Relaxed structures: Pt(001) on LiNbO3(11−20) (lithium niobate structure)

The metal film is strained to fit the substrate, and the learned potential PET-MAD placed it. DFT then relaxed the substrate's upper half and the film's two nearest planes, with the rest of the film rigid.

The substrate's slab alone (16 Li, 16 Nb and 48 O atoms), relaxed in r2SCAN+rVV10:
80
Lattice="-6.9799 5.4546 0 -8.0101 -5.4546 0 0 0 28.4094" pbc="T T F"
O -12.128 1.416 5.5
O -4.633 1.416 5.5
O -9.131 -0.36 5.589
O -1.636 -0.36 5.589
O -7.332 -2.372 5.725
O -6.816 3.083 5.725
Li -7.872 -4.988 6.167
Li -10.997 0.106 6.216
Li -3.502 0.106 6.216
Li -7.357 0.466 6.167
Nb -5.532 -2.584 6.416
Nb -5.017 2.871 6.416
O -11.084 -1.994 6.51
O -3.589 -1.994 6.51
Nb -9.098 -1.905 6.498
Nb -8.583 3.549 6.498
O -13.32 -0.501 7.259
O -5.825 -0.501 7.259
O -8.891 -3.874 7.388
O -8.376 1.581 7.388
O -5.934 -3.222 8.112
O -8.597 -1.205 8.132
O -5.419 2.232 8.112
O -8.082 4.25 8.132
O -10.86 0.577 8.302
O -3.365 0.577 8.302
Nb -12.874 0.254 8.887
Nb -5.379 0.254 8.887
Nb -9.072 0.672 8.903
Nb -1.577 0.672 8.903
Li -7.661 -2.682 9.07
Li -7.146 2.773 9.07
Li -4.112 -2.791 9.195
Li -3.597 2.664 9.195
O -7.602 -4.854 9.645
O -7.087 0.601 9.645
O -9.742 -3.182 9.888
O -9.227 2.273 9.888
O -12.328 -1.161 9.973
O -4.833 -1.161 9.973
O -9.523 -0.454 10.605
O -2.026 -0.453 10.605
O -12.098 1.546 10.592
O -4.602 1.545 10.592
O -7.314 -2.104 10.94
O -6.798 3.351 10.94
Li -11.352 -0.07 11.338
Li -3.864 -0.079 11.328
Li -14.855 0.055 11.468
Li -7.357 0.055 11.468
Nb -9.318 -2.043 11.611
Nb -8.801 3.414 11.612
Nb -5.608 -2.48 11.682
Nb -5.092 2.973 11.684
O -11.106 -2.157 12.234
O -3.609 -2.156 12.23
O -8.841 -3.92 12.384
O -13.132 -0.487 12.446
O -5.629 -0.487 12.445
O -8.323 1.536 12.384
O -8.659 -1.113 13.117
O -8.141 4.344 13.119
O -6.069 -3.214 13.321
O -5.565 2.237 13.318
O -10.794 0.78 14.032
Nb -8.819 0.849 14.022
Nb -1.317 0.855 14.031
Nb -12.747 0.167 14.136
Nb -5.251 0.164 14.14
O -3.297 0.79 14.057
Li -10.687 2.871 14.348
Li -11.182 -2.58 14.356
Li -7.608 -2.098 14.415
Li -7.091 3.327 14.391
O -7.084 0.246 14.796
O -14.572 0.266 14.803
O -9.293 -3.055 14.944
O -8.788 2.388 14.947
O -12.3 -1.262 15.062
O -4.805 -1.268 15.062

The substrate's slab alone (16 Li, 16 Nb and 48 O atoms), relaxed in r2SCAN+rVV10:
80
Lattice="-6.9799 5.4546 0 -8.0101 -5.4546 0 0 0 28.4094" pbc="T T F"
O -12.128 1.416 5.5
O -4.633 1.416 5.5
O -9.131 -0.36 5.589
O -1.636 -0.36 5.589
O -7.332 -2.372 5.725
O -6.816 3.083 5.725
Li -7.872 -4.988 6.167
Li -10.997 0.106 6.216
Li -3.502 0.106 6.216
Li -7.357 0.466 6.167
Nb -5.532 -2.584 6.416
Nb -5.017 2.871 6.416
O -11.084 -1.994 6.51
O -3.589 -1.994 6.51
Nb -9.098 -1.905 6.498
Nb -8.583 3.549 6.498
O -13.32 -0.501 7.259
O -5.825 -0.501 7.259
O -8.891 -3.874 7.388
O -8.376 1.581 7.388
O -5.934 -3.222 8.112
O -8.597 -1.205 8.132
O -5.419 2.232 8.112
O -8.082 4.25 8.132
O -10.86 0.577 8.302
O -3.365 0.577 8.302
Nb -12.874 0.254 8.887
Nb -5.379 0.254 8.887
Nb -9.072 0.672 8.903
Nb -1.577 0.672 8.903
Li -7.661 -2.682 9.07
Li -7.146 2.773 9.07
Li -4.112 -2.791 9.195
Li -3.597 2.664 9.195
O -7.602 -4.854 9.645
O -7.087 0.601 9.645
O -9.742 -3.182 9.888
O -9.227 2.273 9.888
O -12.328 -1.161 9.973
O -4.833 -1.161 9.973
O -9.523 -0.451 10.607
O -2.028 -0.451 10.607
O -12.094 1.546 10.588
O -4.599 1.546 10.588
O -7.318 -2.108 10.934
O -6.803 3.346 10.934
Li -11.361 -0.075 11.334
Li -3.866 -0.075 11.334
Li -14.862 0.057 11.469
Li -7.367 0.057 11.469
Nb -9.32 -2.042 11.612
Nb -8.805 3.413 11.612
Nb -5.61 -2.478 11.676
Nb -5.095 2.976 11.676
O -11.109 -2.153 12.232
O -3.614 -2.153 12.232
O -8.85 -3.921 12.389
O -13.142 -0.487 12.44
O -5.647 -0.487 12.44
O -8.335 1.534 12.389
O -8.651 -1.119 13.12
O -8.136 4.336 13.12
O -6.08 -3.216 13.31
O -5.564 2.238 13.31
O -10.807 0.769 14.044
Nb -8.829 0.846 14.03
O -3.313 0.769 14.044
Nb -1.334 0.846 14.03
Nb -12.757 0.163 14.135
Nb -5.262 0.163 14.135
Li -11.216 -2.595 14.345
Li -10.701 2.86 14.345
Li -7.609 -2.171 14.377
Li -7.094 3.284 14.377
O -7.598 -5.156 14.804
O -7.083 0.298 14.804
O -9.334 -3.063 14.941
O -8.819 2.392 14.941
O -12.337 -1.279 15.057
O -4.842 -1.279 15.057

The strained film alone (44 Pt atoms), relaxed in r2SCAN+rVV10:
44
Lattice="-6.9799 5.4546 0 -8.0101 -5.4546 0 0 0 28.4094" pbc="T T F"
Pt -7.789 -3.456 17.192
Pt -10.421 -2.465 17.192
Pt -4.242 -1.969 17.192
Pt -13.053 -1.473 17.192
Pt -6.874 -0.977 17.192
Pt -9.505 0.015 17.192
Pt -3.326 0.511 17.192
Pt -12.137 1.006 17.192
Pt -5.958 1.502 17.192
Pt -8.59 2.494 17.192
Pt -7.674 4.973 17.192
Pt -9.563 -4.198 19.154
Pt -6.015 -2.711 19.154
Pt -8.647 -1.719 19.154
Pt -2.468 -1.223 19.154
Pt -11.279 -0.727 19.154
Pt -5.1 -0.231 19.154
Pt -13.911 0.265 19.154
Pt -7.731 0.761 19.154
Pt -10.363 1.752 19.154
Pt -4.184 2.248 19.154
Pt -6.816 3.24 19.154
Pt -7.788 -3.452 21.143
Pt -10.419 -2.46 21.143
Pt -4.24 -1.964 21.143
Pt -13.051 -1.468 21.143
Pt -6.872 -0.972 21.143
Pt -9.504 0.019 21.143
Pt -3.325 0.515 21.143
Pt -12.136 1.011 21.143
Pt -5.957 1.507 21.143
Pt -8.588 2.499 21.143
Pt -7.673 4.978 21.143
Pt -9.561 -4.196 23.106
Pt -6.014 -2.708 23.106
Pt -8.646 -1.716 23.106
Pt -2.467 -1.22 23.106
Pt -11.278 -0.724 23.106
Pt -5.099 -0.229 23.106
Pt -13.909 0.267 23.106
Pt -7.73 0.763 23.106
Pt -10.362 1.755 23.106
Pt -4.183 2.251 23.106
Pt -6.815 3.243 23.106
